Relaxed crystal structures

Tc3P (I-4), relaxed in r2SCAN:
{"group": "I-4", "cell": {"a": 9.549, "c": 4.726}, "sites": [["Tc", "8g", 0.0885, 0.106, 0.2152], ["Tc", "8g", 0.352, 0.0258, 0.9864], ["Tc", "8g", 0.176, 0.2198, 0.7402], ["P", "8g", 0.2916, 0.0344, 0.4969]]}

Tc3Si (Fm-3m), relaxed in r2SCAN:
{"group": "Fm-3m", "cell": {"a": 6.037}, "sites": [["Tc", "4a", 0, 0, 0], ["Tc", "8c", 0.25, 0.25, 0.25], ["Si", "4b", 0.5, 0.5, 0.5]]}

Tc3Si (Immm), relaxed in r2SCAN:
{"group": "Immm", "cell": {"a": 2.98, "b": 4.246, "c": 8.536}, "sites": [["Tc", "2a", 0, 0, 0], ["Tc", "4j", 0.5, 0, 0.2643], ["Si", "2c", 0.5, 0.5, 0]]}

Tc3C (P-6m2), relaxed in PBEsol:
{"group": "P-6m2", "cell": {"a": 2.796, "c": 7.013}, "sites": [["Tc", "1a", 0, 0, 0], ["Tc", "2h", "1/3", "2/3", 0.3044], ["C", "1b", 0, 0, 0.5]]}

Tc3Si (C2/m), relaxed in r2SCAN:
{"group": "C2/m", "cell": {"a": 9.668, "b": 2.909, "c": 8.58, "beta": 116.91}, "sites": [["Tc", "4i", 0.6224, 0, 0.9432], ["Tc", "4i", 0.6173, 0, 0.4191], ["Tc", "4i", 0.1478, 0, 0.6969], ["Si", "4i", 0.1193, 0, 0.1859]]}

Tc3Ge (C2/m), relaxed in r2SCAN:
{"group": "C2/m", "cell": {"a": 9.753, "b": 2.963, "c": 8.664, "beta": 116.64}, "sites": [["Tc", "4i", 0.6247, 0, 0.9429], ["Tc", "4i", 0.6164, 0, 0.4237], ["Tc", "4i", 0.1448, 0, 0.6956], ["Ge", "4i", 0.1202, 0, 0.1886]]}

Tc3As (C2/m), relaxed in PBEsol:
{"group": "C2/m", "cell": {"a": 9.809, "b": 2.933, "c": 8.679, "beta": 117.24}, "sites": [["Tc", "4i", 0.623, 0, 0.945], ["Tc", "4i", 0.6144, 0, 0.4199], ["Tc", "4i", 0.1492, 0, 0.6961], ["As", "4i", 0.1208, 0, 0.1906]]}

Tc3P (C2/m), relaxed in r2SCAN:
{"group": "C2/m", "cell": {"a": 9.662, "b": 2.884, "c": 8.575, "beta": 117.3}, "sites": [["Tc", "4i", 0.6161, 0, 0.9467], ["Tc", "4i", 0.616, 0, 0.4131], ["Tc", "4i", 0.1542, 0, 0.6997], ["P", "4i", 0.1222, 0, 0.1914]]}

Tc3Ge (P42/mnm), relaxed in PBEsol:
{"group": "P4_2/mnm", "cell": {"a": 8.655, "c": 2.949}, "sites": [["Tc", "4f", 0.3744, 0.3744, 0], ["Tc", "8i", 0.1425, 0.6171, 0], ["Ge", "4f", 0.1207, 0.1207, 0]]}

Tc3P (C2/m), relaxed in r2SCAN:
{"group": "C2/m", "cell": {"a": 9.703, "b": 2.882, "c": 17.172, "beta": 117.81}, "sites": [["Tc", "4i", 0.7364, 0, 0.0637], ["Tc", "4i", 0.5031, 0, 0.1183], ["Tc", "4i", 0.9674, 0, 0.2428], ["Tc", "4i", 0.7362, 0, 0.2969], ["Tc", "4i", 0.5011, 0, 0.3854], ["Tc", "4i", 0.2712, 0, 0.4399], ["P", "2a", 0, 0, 0], ["P", "2c", 0, 0, 0.5], ["P", "4i", 0.2438, 0, 0.187]]}

Tc3Si (C2/m), relaxed in PBEsol:
{"group": "C2/m", "cell": {"a": 9.665, "b": 2.897, "c": 17.128, "beta": 117.42}, "sites": [["Tc", "4i", 0.742, 0, 0.0625], ["Tc", "4i", 0.4985, 0, 0.1198], ["Tc", "4i", 0.9736, 0, 0.2438], ["Tc", "4i", 0.7381, 0, 0.3009], ["Tc", "4i", 0.5015, 0, 0.3827], ["Tc", "4i", 0.2646, 0, 0.4383], ["Si", "2a", 0, 0, 0], ["Si", "2c", 0, 0, 0.5], ["Si", "4i", 0.2405, 0, 0.1848]]}

Tc3H (P63/mmc), relaxed in PBEsol:
{"group": "P6_3/mmc", "cell": {"a": 2.773, "c": 13.176}, "sites": [["Tc", "4f", "1/3", "2/3", 0.087], ["Tc", "2d", "1/3", "2/3", 0.75], ["H", "2a", 0, 0, 0]]}
